Relaxed structures from a DFT study of a free-standing (100) film of 6 cation layers cut from polar orthorhombic (Pca21) HfO2; polar axis c, 1×2 cell, bare, doped with 1 La for Hf and 1 interstitial H per 51 Å² cell

They can include metastable forms, forms that only their symmetry keeps from distorting, and reference structures, such as a clean host or a free molecule. Many lattices were held, and may come from another functional. Learned potentials proposed many of the starting structures, and made any amorphous part.

A film (1 H, 23 Hf, 1 La and 48 O atoms), relaxed in r2SCAN+rVV10:
73
Lattice="5.0147 0 0 0 10.0762 0 0 0 29.7" pbc="T T F"
O 2.503 2.436 7.021
O 2.501 7.47 7.019
O 0.052 0.089 7.211
O 0.051 5.126 7.214
Hf 1.317 3.713 7.956
Hf 1.316 8.75 7.953
Hf 3.741 1.263 8.132
Hf 3.74 6.301 8.133
O 4.817 2.815 8.831
O 4.814 7.855 8.827
O 2.427 4.977 9.067
O 2.428 10.015 9.061
O 2.407 2.473 9.607
O 2.404 7.512 9.606
O 4.783 0.376 9.93
O 4.783 5.416 9.933
Hf 3.722 3.738 10.538
Hf 3.721 8.776 10.535
Hf 1.333 1.239 10.847
Hf 1.337 6.275 10.849
O 0.332 2.966 11.447
O 0.329 7.999 11.443
O 2.693 5 11.827
O 2.686 10.038 11.821
O 2.707 2.489 12.176
O 2.707 7.526 12.174
O 0.335 0.468 12.597
O 0.343 5.508 12.605
Hf 1.362 3.742 13.169
Hf 1.356 8.781 13.163
Hf 3.705 1.231 13.489
Hf 3.712 6.273 13.489
O 4.721 2.996 14.062
O 4.71 8.043 14.056
O 2.364 5.009 14.497
O 2.353 10.047 14.49
O 2.355 2.492 14.785
O 2.344 7.529 14.775
O 4.711 0.487 15.226
O 4.721 5.524 15.239
Hf 3.719 3.753 15.792
Hf 3.7 8.787 15.789
Hf 1.336 1.243 16.12
Hf 1.37 6.26 16.117
O 0.354 3.019 16.705
O 0.339 8.017 16.685
O 2.72 5.022 17.112
O 2.689 10.057 17.093
O 2.721 2.517 17.432
O 2.735 7.526 17.403
O 0.305 0.432 17.825
O 0.368 5.54 17.901
Hf 1.42 3.823 18.45
Hf 1.335 8.749 18.4
Hf 3.703 1.228 18.694
Hf 3.737 6.319 18.806
O 4.915 2.84 19.38
O 4.738 8.048 19.423
O 2.277 0.051 19.605
O 2.541 4.961 19.712
O 2.306 7.588 20.038
O 2.509 2.48 20.148
O 4.624 0.443 20.515
O 4.838 5.414 20.544
Hf 3.888 3.753 21.028
Hf 3.527 8.919 21.053
Hf 1.251 1.266 21.185
La 1.249 6.529 21.819
O 0.263 2.768 22.113
O 2.16 9.923 22.197
O 4.305 7.638 22.29
O 2.53 4.415 22.478
H 1.8 3.796 22.681

A film (1 H, 23 Hf, 1 La and 48 O atoms), relaxed in r2SCAN+rVV10:
73
Lattice="5.0147 0 0 0 10.0762 0 0 0 30.4" pbc="T T F"
O 2.493 2.443 7.014
O 2.497 7.487 7.017
O 0.043 0.099 7.21
O 0.045 5.14 7.205
Hf 1.309 3.725 7.947
Hf 1.31 8.764 7.953
Hf 3.733 1.276 8.129
Hf 3.735 6.314 8.128
O 4.807 2.83 8.821
O 4.812 7.865 8.829
O 2.422 4.99 9.054
O 2.419 10.029 9.064
O 2.398 2.487 9.6
O 2.401 7.525 9.604
O 4.776 0.391 9.929
O 4.778 5.427 9.923
Hf 3.714 3.751 10.53
Hf 3.716 8.79 10.535
Hf 1.331 1.25 10.843
Hf 1.325 6.292 10.842
O 0.323 2.974 11.436
O 0.324 8.018 11.445
O 2.68 5.015 11.814
O 2.687 10.053 11.825
O 2.701 2.502 12.167
O 2.699 7.542 12.174
O 0.337 0.483 12.6
O 0.327 5.518 12.589
Hf 1.35 3.757 13.157
Hf 1.355 8.794 13.167
Hf 3.705 1.248 13.483
Hf 3.699 6.282 13.484
O 4.704 3.017 14.048
O 4.717 8.046 14.061
O 2.347 5.023 14.482
O 2.356 10.061 14.498
O 2.338 2.505 14.768
O 2.351 7.544 14.785
O 4.714 0.496 15.23
O 4.707 5.536 15.217
Hf 3.694 3.761 15.782
Hf 3.714 8.804 15.792
Hf 1.365 1.232 16.109
Hf 1.329 6.292 16.116
O 0.332 2.984 16.674
O 0.345 8.065 16.706
O 2.682 5.031 17.084
O 2.718 10.071 17.123
O 2.726 2.498 17.396
O 2.71 7.568 17.439
O 0.292 5.466 17.808
O 0.359 0.506 17.875
Hf 1.322 3.715 18.395
Hf 1.406 8.878 18.452
Hf 3.694 6.261 18.685
Hf 3.726 1.278 18.796
O 4.733 2.991 19.414
O 4.929 7.852 19.376
O 2.271 5.089 19.596
O 2.527 10.006 19.742
O 2.3 2.552 20.033
O 2.505 7.52 20.153
O 4.87 0.341 20.464
O 4.635 5.453 20.483
Hf 3.516 3.887 21.049
Hf 3.896 8.779 21.006
Hf 1.232 6.318 21.183
La 1.219 1.466 21.778
O 0.172 7.746 22.119
O 2.169 4.913 22.194
O 4.324 2.616 22.28
O 2.735 9.608 22.546
H 2.663 9.147 23.386

A film (1 H, 23 Hf, 1 La and 48 O atoms), relaxed in r2SCAN+rVV10:
73
Lattice="5.0147 0 0 0 10.0762 0 0 0 30.4" pbc="T T F"
O 2.48 2.431 7.027
O 2.477 7.463 7.023
O 0.028 0.084 7.214
O 0.027 5.12 7.219
Hf 1.293 3.707 7.962
Hf 1.292 8.745 7.957
Hf 3.719 1.257 8.137
Hf 3.716 6.295 8.138
O 4.794 2.809 8.838
O 4.79 7.85 8.829
O 2.402 4.973 9.074
O 2.404 10.01 9.064
O 2.383 2.469 9.613
O 2.38 7.507 9.608
O 4.76 0.371 9.933
O 4.759 5.412 9.938
Hf 3.698 3.734 10.543
Hf 3.697 8.771 10.538
Hf 1.308 1.235 10.85
Hf 1.314 6.27 10.852
O 0.306 7.994 11.444
O 0.307 2.962 11.453
O 2.67 4.995 11.835
O 2.662 10.034 11.823
O 2.682 2.485 12.18
O 2.683 7.521 12.174
O 0.31 0.463 12.598
O 0.321 5.504 12.608
Hf 1.337 3.737 13.174
Hf 1.332 8.776 13.164
Hf 3.68 1.226 13.491
Hf 3.687 6.267 13.49
O 4.697 2.991 14.067
O 4.684 8.038 14.054
O 2.337 5.004 14.506
O 2.327 10.043 14.49
O 2.332 2.488 14.79
O 2.32 7.525 14.772
O 4.687 0.482 15.224
O 4.694 5.518 15.237
Hf 3.695 3.748 15.797
Hf 3.675 8.781 15.788
Hf 1.31 1.236 16.121
Hf 1.347 6.253 16.114
O 0.328 3.011 16.71
O 0.315 8.006 16.677
O 2.7 5.016 17.128
O 2.664 10.052 17.09
O 2.692 2.513 17.442
O 2.708 7.519 17.399
O 0.274 0.412 17.813
O 0.341 5.528 17.879
Hf 1.304 8.737 18.399
Hf 1.388 3.823 18.456
Hf 3.675 1.206 18.689
Hf 3.707 6.3 18.8
O 4.909 2.799 19.379
O 4.714 8.014 19.416
O 2.252 0.034 19.601
O 2.508 4.952 19.745
O 2.281 7.574 20.036
O 2.486 2.466 20.155
O 4.616 0.4 20.487
O 4.85 5.364 20.469
Hf 3.878 3.725 21.009
Hf 3.498 8.908 21.052
Hf 1.215 1.263 21.187
La 1.202 6.488 21.781
O 0.155 2.693 22.122
O 2.151 9.933 22.198
O 4.305 7.636 22.282
O 2.711 4.551 22.547
H 2.611 4.076 23.377

A film (1 H, 23 Hf, 1 La and 48 O atoms), relaxed in r2SCAN+rVV10:
73
Lattice="5.0147 0 0 0 10.0762 0 0 0 29.7" pbc="T T F"
O 4.824 1.111 7.011
O 4.822 6.145 7.017
O 2.284 3.434 7.25
O 2.281 8.467 7.252
Hf 1.063 4.912 7.927
Hf 1.061 9.951 7.921
Hf 3.606 2.249 8.161
Hf 3.605 7.285 8.166
O 4.84 3.689 8.782
O 4.837 8.73 8.775
O 2.513 0.707 9.083
O 2.511 5.744 9.092
O 0.024 1.066 9.626
O 0.022 6.102 9.634
O 2.705 3.083 9.998
O 2.71 8.116 10.004
Hf 3.917 4.638 10.538
Hf 3.918 9.678 10.531
Hf 1.418 1.862 10.912
Hf 1.419 6.897 10.918
O 0.184 3.394 11.431
O 0.194 8.438 11.419
O 2.475 0.305 11.854
O 2.476 5.341 11.865
O 4.96 0.743 12.244
O 4.959 5.778 12.254
O 2.252 2.69 12.704
O 2.244 7.72 12.718
Hf 1.023 4.253 13.201
Hf 1.024 9.296 13.192
Hf 3.539 1.445 13.598
Hf 3.533 6.471 13.607
O 4.764 2.997 14.099
O 4.75 8.039 14.072
O 2.476 9.972 14.548
O 2.466 4.927 14.569
O 5.013 0.347 14.895
O 5.002 5.376 14.903
O 2.706 2.282 15.374
O 2.716 7.302 15.404
Hf 3.93 8.882 15.845
Hf 3.93 3.84 15.879
Hf 1.436 1.026 16.271
Hf 1.419 6.048 16.276
O 0.192 7.613 16.743
O 0.187 2.573 16.784
O 2.476 4.52 17.236
O 2.506 9.563 17.199
O 4.939 4.98 17.572
O 4.996 9.983 17.56
O 2.322 1.904 18.018
O 2.201 6.865 18.103
Hf 1.05 3.459 18.54
Hf 0.974 8.401 18.53
Hf 3.575 0.636 18.869
Hf 3.528 5.629 19.011
O 4.991 2.022 19.479
O 4.66 7.263 19.496
O 2.371 9.264 19.776
O 2.523 4.043 19.876
O 0.017 4.539 20.184
O 4.868 9.613 20.348
O 2.821 1.486 20.702
O 2.621 6.529 20.825
Hf 3.981 3.037 21.164
Hf 3.606 8.177 21.203
Hf 1.295 0.503 21.382
La 1.358 5.155 22.063
O 0.444 2.106 22.201
O 2.281 9.187 22.404
O 0.053 7.432 22.466
O 3.325 4.226 22.58
H 0.795 8.032 22.689

A film (1 H, 23 Hf, 1 La and 48 O atoms), relaxed in r2SCAN+rVV10:
73
Lattice="5.0147 0 0 0 10.0762 0 0 0 29.6" pbc="T T F"
O 2.51 2.351 7.025
O 2.51 7.383 7.03
O 0.058 0 7.212
O 0.057 5.038 7.223
Hf 1.323 3.625 7.964
Hf 1.324 8.666 7.958
Hf 3.749 1.176 8.133
Hf 3.749 6.213 8.143
O 4.822 2.728 8.841
O 4.829 7.764 8.836
O 2.434 4.892 9.073
O 2.437 9.93 9.059
O 2.406 2.391 9.608
O 2.421 7.424 9.62
O 4.793 0.286 9.924
O 4.793 5.326 9.941
Hf 3.72 3.653 10.544
Hf 3.739 8.689 10.542
Hf 1.339 1.15 10.845
Hf 1.343 6.191 10.855
O 0.354 7.921 11.447
O 0.317 2.863 11.468
O 2.691 4.915 11.835
O 2.694 9.953 11.805
O 2.706 2.409 12.166
O 2.735 7.438 12.198
O 0.34 0.37 12.593
O 0.335 5.419 12.603
Hf 1.348 3.664 13.171
Hf 1.388 8.694 13.166
Hf 3.725 1.169 13.473
Hf 3.718 6.17 13.519
O 4.721 2.916 14.112
O 4.767 7.916 14.071
O 2.381 9.974 14.448
O 2.355 4.935 14.507
O 2.314 2.434 14.733
O 2.387 7.44 14.822
O 4.724 0.361 15.208
O 4.754 5.437 15.274
Hf 3.623 3.722 15.826
Hf 3.785 8.661 15.77
Hf 1.352 1.162 16.034
Hf 1.357 6.229 16.215
O 0.015 2.656 16.849
O 0.435 8.057 16.759
O 2.765 10.001 16.972
O 2.723 5.017 17.173
O 2.542 2.447 17.256
O 2.812 7.544 17.52
O 0.542 0.42 17.923
O 0.288 5.583 17.898
Hf 3.814 1.247 18.229
Hf 1.548 8.836 18.531
La 1.289 3.714 18.831
Hf 3.813 6.396 18.9
O 2.803 0.122 19.522
O 0.019 7.942 19.54
O 4.067 2.818 19.624
O 2.468 5.314 19.946
O 2.522 7.833 20.275
H 4.21 2.186 20.368
O 4.869 5.38 20.647
O 0.075 0.629 20.806
O 1.966 2.926 21.127
Hf 3.742 9.247 21.226
Hf 1.185 6.701 21.345
Hf 3.431 4.267 21.608
Hf 1.071 1.58 22.146
O 4.985 8.011 22.208
O 2.536 0.188 22.43
O 4.583 2.911 22.575
O 2.34 5.612 22.553

A film (1 H, 23 Hf, 1 La and 48 O atoms), relaxed in r2SCAN+rVV10:
73
Lattice="5.0147 0 0 0 10.0762 0 0 0 29.6" pbc="T T F"
O 2.459 2.439 6.992
O 2.448 7.462 6.977
O 0.005 0.089 7.165
O 5.014 5.118 7.176
Hf 1.267 3.713 7.924
Hf 1.266 8.748 7.909
Hf 3.7 1.26 8.095
Hf 3.689 6.298 8.092
O 4.778 2.809 8.809
O 4.763 7.851 8.785
O 2.379 4.975 9.031
O 2.39 10.009 9.004
O 2.366 2.47 9.586
O 2.349 7.51 9.563
O 4.747 0.366 9.884
O 4.736 5.411 9.894
Hf 3.675 3.742 10.508
Hf 3.664 8.778 10.492
Hf 1.275 1.246 10.815
Hf 1.282 6.28 10.81
O 0.276 2.966 11.43
O 0.268 7.992 11.41
O 2.635 5.005 11.789
O 2.622 10.04 11.76
O 2.654 7.531 12.127
O 2.657 2.496 12.173
O 0.27 0.46 12.553
O 0.278 5.505 12.572
Hf 1.316 3.764 13.142
Hf 1.299 8.782 13.121
Hf 3.679 1.245 13.468
Hf 3.649 6.286 13.456
O 4.641 8.049 14.033
O 4.726 2.972 14.071
O 2.314 10.07 14.409
O 2.313 5.024 14.467
O 2.234 7.538 14.709
O 2.351 2.522 14.802
O 4.688 0.469 15.216
O 4.66 5.541 15.217
Hf 3.593 8.792 15.716
Hf 3.682 3.79 15.797
Hf 1.266 1.345 16.075
Hf 1.314 6.247 16.135
O 0.283 3.037 16.718
O 0.118 7.987 16.784
O 2.606 0.059 16.989
O 2.649 4.953 17.081
O 2.543 7.624 17.261
O 2.635 2.459 17.605
O 0.259 0.572 17.867
O 0.449 5.481 17.892
Hf 1.32 8.982 18.186
Hf 1.294 3.766 18.512
Hf 3.678 1.23 18.916
La 3.664 6.345 18.905
O 4.766 2.901 19.507
O 2.71 9.587 19.572
O 0.245 8.04 19.704
O 2.281 4.783 19.973
O 2.448 2.193 20.437
H 0.95 8.022 20.392
O 4.849 0.357 20.664
O 4.797 5.272 20.85
O 2.54 7.335 20.916
Hf 3.666 3.726 21.342
Hf 3.739 8.856 21.453
Hf 1.199 1.286 21.678
Hf 1.31 6.054 21.783
O 0.079 7.657 22.342
O 4.98 2.635 22.403
O 2.471 10.033 22.448
O 2.455 4.682 22.623

A film (1 H, 23 Hf, 1 La and 48 O atoms), relaxed in r2SCAN+rVV10:
73
Lattice="5.0147 0 0 0 10.0762 0 0 0 29.4" pbc="T T F"
O 2.472 2.461 7.029
O 2.477 7.494 7.006
O 0.023 0.116 7.211
O 0.024 5.147 7.206
Hf 1.294 8.774 7.945
Hf 1.284 3.738 7.961
Hf 3.714 1.286 8.136
Hf 3.714 6.326 8.123
O 4.783 2.842 8.839
O 4.791 7.877 8.818
O 2.402 5.004 9.063
O 2.403 10.038 9.055
O 2.367 2.501 9.619
O 2.381 7.538 9.586
O 4.756 0.404 9.932
O 4.762 5.434 9.923
Hf 3.688 3.766 10.538
Hf 3.697 8.799 10.528
Hf 1.317 6.301 10.833
Hf 1.296 1.266 10.859
O 0.315 8.028 11.43
O 0.281 2.981 11.471
O 2.665 5.025 11.824
O 2.656 10.069 11.815
O 2.704 7.557 12.141
O 2.667 2.518 12.191
O 0.295 0.494 12.615
O 0.323 5.526 12.58
Hf 1.358 8.816 13.147
Hf 1.306 3.755 13.175
Hf 3.664 1.26 13.513
Hf 3.702 6.294 13.464
O 4.663 3.022 14.116
O 4.746 8.036 14.062
O 2.324 0 14.502
O 2.326 5.043 14.478
O 2.38 7.583 14.707
O 2.242 2.518 14.786
O 4.692 5.509 15.195
O 4.657 0.553 15.269
Hf 3.605 3.754 15.793
Hf 3.713 8.821 15.794
Hf 1.352 6.342 15.987
Hf 1.291 1.238 16.22
O 0.4 8.077 16.643
O 0.054 2.964 16.981
O 2.664 5.095 17.116
O 2.652 10.034 17.104
O 2.466 2.623 17.343
O 2.833 7.545 17.334
O 0.356 5.646 17.668
O 0.374 0.334 17.916
Hf 1.257 4.006 18.428
Hf 1.414 8.727 18.4
Hf 3.76 6.197 18.69
La 3.661 1.41 18.859
O 4.824 7.924 19.508
O 2.945 4.407 19.579
O 0.687 2.454 19.713
O 2.346 7.186 19.839
O 2.358 9.816 19.931
O 0.238 5.141 20.078
Hf 3.543 8.571 21.108
O 2.893 2.295 21.437
Hf 1.21 6.561 21.437
O 4.607 0.219 21.49
Hf 0.934 1.701 21.466
Hf 3.818 4.434 21.484
H 3.494 1.621 21.82
O 4.287 6.631 21.905
O 1.964 8.233 22.23
O 2.149 5.071 22.273
O 0.057 3.127 22.394

A film (1 H, 23 Hf, 1 La and 48 O atoms), relaxed in r2SCAN+rVV10:
73
Lattice="5.0147 0 0 0 10.0762 0 0 0 29.8" pbc="T T F"
O 2.64 1.766 7.021
O 2.64 6.811 7.034
O 0.166 4.482 7.254
O 0.164 9.517 7.254
Hf 1.39 3.006 7.93
Hf 1.389 8.048 7.942
Hf 3.861 0.629 8.168
Hf 3.864 5.668 8.173
O 2.626 4.23 8.79
O 2.624 9.273 8.803
O 4.956 2.166 9.085
O 4.958 7.206 9.097
O 2.433 1.816 9.635
O 2.435 6.858 9.654
O 4.768 4.831 10.003
O 4.777 9.863 9.998
Hf 3.552 3.279 10.542
Hf 3.559 8.318 10.553
Hf 1.044 1.01 10.916
Hf 1.036 6.053 10.925
O 2.272 4.525 11.442
O 2.294 9.573 11.462
O 5.004 2.563 11.847
O 4.999 7.608 11.862
O 2.518 2.138 12.25
O 2.507 7.182 12.287
O 0.2 0.179 12.709
O 0.19 5.217 12.709
Hf 1.42 3.648 13.202
Hf 1.443 8.715 13.222
Hf 3.935 1.437 13.605
Hf 3.935 6.462 13.613
O 2.679 4.926 14.109
O 2.692 9.979 14.162
O 4.968 2.989 14.523
O 5.009 8 14.535
O 2.449 2.507 14.888
O 2.486 7.602 14.969
O 4.811 0.587 15.384
O 4.762 5.637 15.404
Hf 3.521 4.049 15.85
Hf 3.59 9.127 15.907
Hf 1.098 1.774 16.331
Hf 1.022 6.919 16.256
O 2.285 5.403 16.78
O 2.47 0.301 16.981
O 4.962 3.33 17.143
O 0.085 8.506 17.118
O 2.425 3.025 17.456
O 2.537 7.833 17.848
O 0.101 6.066 18.059
O 0.454 0.964 18.172
Hf 1.27 4.485 18.327
Hf 1.326 9.322 18.659
La 3.667 1.911 19.077
Hf 3.745 6.906 19.269
O 2.672 5.15 19.661
O 2.667 0.054 19.893
O 0.142 3.634 19.926
O 0.057 8.347 19.955
H 0.907 3.531 20.539
O 2.637 7.787 20.848
O 4.75 5.954 20.963
O 4.976 0.865 21.094
O 2.369 2.858 21.122
Hf 3.58 4.441 21.645
Hf 3.711 9.44 21.598
Hf 1.1 7.031 21.841
Hf 1.16 1.81 22.258
O 2.269 5.567 22.595
O 4.852 3.292 22.708
O 4.983 8.35 22.732
O 2.475 0.389 22.779

A film (1 H, 23 Hf, 1 La and 48 O atoms), relaxed in r2SCAN+rVV10:
73
Lattice="5.0147 0 0 0 10.0762 0 0 0 29.7" pbc="T T F"
O 2.472 2.52 7.007
O 2.486 7.561 6.986
O 0.026 0.173 7.174
O 0.029 5.214 7.181
Hf 1.283 3.8 7.934
Hf 1.294 8.839 7.918
Hf 3.722 1.346 8.103
Hf 3.719 6.392 8.098
O 4.783 2.905 8.82
O 4.806 7.932 8.815
O 2.423 0.015 9.003
O 2.419 5.06 9.014
O 2.362 2.563 9.606
O 2.388 7.594 9.576
O 4.774 0.453 9.886
O 4.776 5.492 9.905
Hf 3.671 3.851 10.507
Hf 3.7 8.869 10.505
Hf 1.273 1.344 10.837
Hf 1.294 6.396 10.828
O 0.321 8.114 11.443
O 0.217 3.019 11.471
O 2.649 0.077 11.745
O 2.632 5.11 11.78
O 2.732 7.637 12.14
O 2.615 2.61 12.197
O 0.282 0.541 12.59
O 0.287 5.61 12.593
Hf 1.403 8.898 13.127
Hf 1.297 3.876 13.165
Hf 3.718 1.444 13.452
Hf 3.662 6.362 13.513
O 4.701 3.135 14.104
O 4.887 8.052 14.158
O 2.381 0.168 14.398
O 2.314 5.063 14.44
O 2.47 7.744 14.7
O 2.358 2.586 14.935
O 4.737 0.668 15.218
O 4.479 5.594 15.295
Hf 3.75 9.051 15.631
Hf 3.685 3.863 15.887
Hf 1.359 1.301 16.21
La 1.286 6.428 16.251
O 0.301 3.076 16.79
O 2.353 9.736 17.006
O 4.847 8.188 17.069
O 2.754 4.866 17.453
O 2.563 2.263 17.742
O 0.16 0.617 17.922
H 3.261 7.995 17.909
O 0.246 5.39 18.215
O 2.484 7.484 18.242
Hf 1.273 3.735 18.592
Hf 0.999 9.002 18.695
Hf 3.688 1.255 19.087
Hf 3.679 6.015 19.245
O 4.807 2.84 19.674
O 4.855 7.693 19.703
O 2.481 9.844 19.827
O 2.328 4.725 20.083
O 4.99 0.028 20.493
O 2.538 2.21 20.656
O 4.769 5.179 20.932
O 2.663 7.137 20.9
Hf 3.91 8.572 21.463
Hf 1.392 0.926 21.609
Hf 3.786 3.551 21.571
Hf 1.375 5.962 21.791
O 0.087 2.27 22.378
O 0.222 7.517 22.472
O 2.669 9.81 22.501
O 2.509 4.621 22.714

A film (1 H, 23 Hf, 1 La and 48 O atoms), relaxed in r2SCAN+rVV10:
73
Lattice="5.0147 0 0 0 10.0762 0 0 0 29.6" pbc="T T F"
O 2.363 7.083 7.006
O 2.602 2.383 7.171
O 0.11 10.07 7.173
O 4.974 4.821 7.406
Hf 1.246 8.498 7.851
Hf 1.325 3.514 8.142
Hf 3.814 1.08 8.185
Hf 3.654 6.087 8.213
O 4.632 7.731 8.705
O 2.551 9.712 8.722
O 4.95 2.549 9.178
O 2.329 4.818 9.306
O 2.152 7.359 9.582
O 2.484 2.285 9.768
O 4.788 0.14 9.942
O 4.661 5.377 10.093
Hf 3.487 8.663 10.429
Hf 3.657 3.666 10.726
Hf 1.055 1.365 10.928
H 0.846 8.585 10.877
Hf 1.325 6.084 10.995
O 0.251 7.953 11.323
O 2.299 9.921 11.417
O 0.335 3.199 11.672
O 2.677 4.876 12.053
O 2.774 7.384 12.109
O 2.618 2.37 12.458
O 0.067 0.713 12.633
O 0.37 5.665 12.838
Hf 1.412 3.801 13.435
La 1.34 8.911 13.42
Hf 3.677 6.344 13.703
Hf 3.788 1.461 13.907
O 4.422 8.14 14.221
O 4.743 3.176 14.366
O 2.35 5.1 14.741
O 2.502 0.192 14.885
O 2.379 2.665 15.139
O 2.34 7.552 15.185
O 4.909 0.475 15.444
O 4.707 5.643 15.493
Hf 3.735 3.927 16.133
Hf 3.702 8.861 16.073
Hf 1.331 6.339 16.442
Hf 1.428 1.317 16.451
O 0.326 3.055 16.987
O 0.316 8.099 16.978
O 2.751 0.044 17.44
O 2.666 5.091 17.425
O 2.689 2.563 17.814
O 2.653 7.59 17.825
O 0.348 0.534 18.137
O 0.264 5.515 18.14
Hf 1.312 3.824 18.755
Hf 1.318 8.885 18.751
Hf 3.726 1.278 19.074
Hf 3.697 6.333 19.09
O 4.792 2.946 19.688
O 4.802 7.983 19.678
O 2.415 0 20.004
O 2.386 5.048 19.999
O 2.44 2.503 20.56
O 2.453 7.539 20.589
O 4.834 0.344 20.761
O 4.806 5.393 20.784
Hf 3.745 3.831 21.481
Hf 3.752 8.876 21.486
Hf 1.323 1.246 21.658
Hf 1.316 6.279 21.665
O 0.053 2.654 22.401
O 0.064 7.704 22.406
O 2.499 4.992 22.593
O 2.52 10.054 22.594

A film (1 H, 23 Hf, 1 La and 48 O atoms), relaxed in r2SCAN+rVV10:
73
Lattice="5.0147 0 0 0 10.0762 0 0 0 30" pbc="T T F"
O 2.485 2.56 7.015
O 0.053 0.316 7.097
O 0.147 5.422 7.147
O 2.578 7.652 7.133
Hf 1.322 3.946 7.836
Hf 1.306 9.014 7.823
Hf 3.771 1.466 8.114
Hf 3.857 6.512 8.201
O 4.841 3.058 8.754
O 2.666 4.996 8.797
O 5 8.068 8.922
O 2.61 10.028 8.868
O 2.466 2.484 9.745
O 4.9 0.625 9.898
O 2.644 7.5 9.938
O 4.945 5.591 9.961
Hf 3.733 3.947 10.406
Hf 3.796 9.11 10.48
Hf 1.266 1.537 11.11
Hf 1.262 6.628 11.075
O 0.126 3.135 11.547
O 2.5 5.068 11.584
O 0.166 8.276 11.67
O 2.433 9.919 11.733
H 3.97 5.654 12.175
O 2.525 2.352 12.569
O 4.783 5.852 12.714
O 0.144 0.691 12.801
O 2.251 7.338 12.971
Hf 1.264 9.127 13.35
La 1.33 4.088 13.557
Hf 3.695 1.491 13.951
Hf 3.693 6.756 14.318
O 4.481 3.251 14.466
O 4.858 8.359 14.568
O 2.472 0.016 14.714
O 2.496 5.317 15.168
O 4.856 0.748 15.59
O 2.428 2.582 15.583
O 4.967 5.619 15.57
O 2.661 7.705 15.833
Hf 3.8 4.033 16.277
Hf 3.92 9.212 16.387
Hf 1.337 1.404 16.778
Hf 1.436 6.362 16.805
O 0.143 2.97 17.303
O 0.204 7.974 17.259
O 2.483 9.975 17.631
O 2.576 4.877 17.744
O 4.987 0.273 18.182
O 0.098 5.397 18.271
O 2.315 2.297 18.451
O 2.337 7.315 18.504
Hf 1.064 3.796 19.099
Hf 1.055 8.797 19.053
Hf 3.554 1.051 19.436
Hf 3.585 6.062 19.458
O 4.779 2.579 20.009
O 4.786 7.626 20.016
O 2.42 9.67 20.304
O 2.434 4.624 20.369
O 4.929 10.014 20.927
O 4.945 4.957 20.966
O 2.588 2.02 21.155
O 2.612 7.045 21.185
Hf 3.837 3.432 21.844
Hf 3.853 8.475 21.829
Hf 1.362 0.792 22.043
Hf 1.381 5.827 22.076
O 0.136 2.24 22.759
O 0.151 7.296 22.76
O 2.61 9.624 22.943
O 2.617 4.574 22.985
